Relaxed point defects in BaZn2O3 (Immm)

Each is one defect in a periodic cell, named by the atoms that it adds and removes. Nearby atoms may have rearranged, and its site needn't be the most stable one. Unless it was free, the lattice is the bulk crystal's, which may come from another functional.

One interstitial Zn atom (Ba9O27Zn19), loosely relaxed in r2SCAN:
55
Lattice="5.2958 6.4664 5.234 -5.2958 6.4664 5.234 5.2958 -6.4664 5.234" pbc="T T T"
Zn 1.766 2.122 2.001
Zn -1.689 2.207 2.031
O 1.765 -0.055 2.359
O 0.036 2.1 3.047
O 3.653 -0.129 5.248
Ba 1.767 1.528 5.246
O -0.418 4.294 5.241
O 3.947 4.297 5.236
Ba -5.278 6.473 5.245
Ba -1.782 6.472 5.245
O 3.649 -4.209 5.251
Zn 1.769 4.294 5.27
Zn 7.062 0.012 7.237
Zn 0.048 4.297 7.188
Zn 3.486 4.299 7.188
Zn 7.062 4.298 7.212
Zn 3.611 -0.078 7.263
Zn -0.076 8.673 7.264
O 7.063 -2.168 7.412
O 0.033 2.1 7.445
O 3.497 2.103 7.445
O 0.035 6.497 7.445
O 3.495 6.494 7.445
O 3.583 -2.168 7.514
O 7.061 2.185 7.594
O 1.766 -0.053 8.132
O 1.766 8.65 8.138
O -1.713 4.299 8.215
O 5.245 4.299 8.214
O 5.333 0.031 8.282
O 1.764 4.299 8.32
O -1.801 8.565 8.281
Zn 5.35 -2.171 8.537
Zn 1.765 2.125 8.485
Zn -1.687 2.209 8.471
Zn 5.217 2.211 8.471
Zn -1.686 6.391 8.469
Zn 5.217 6.39 8.468
Zn 1.765 6.475 8.49
Ba 7.06 0.588 10.477
O 1.765 2.102 10.48
O 5.178 2.256 10.484
Ba 0.057 4.301 10.481
Ba 3.473 4.299 10.479
Ba 7.062 4.297 10.479
O 5.174 6.337 10.481
O 1.765 6.5 10.482
Ba 0.014 8.589 10.481
Ba 3.515 8.588 10.481
O 1.764 10.762 10.48
Zn 5.217 6.389 12.496
O 5.247 4.298 12.744
O 3.495 6.499 13.515
Zn 7.062 4.298 13.747
Zn 3.48 4.297 13.766
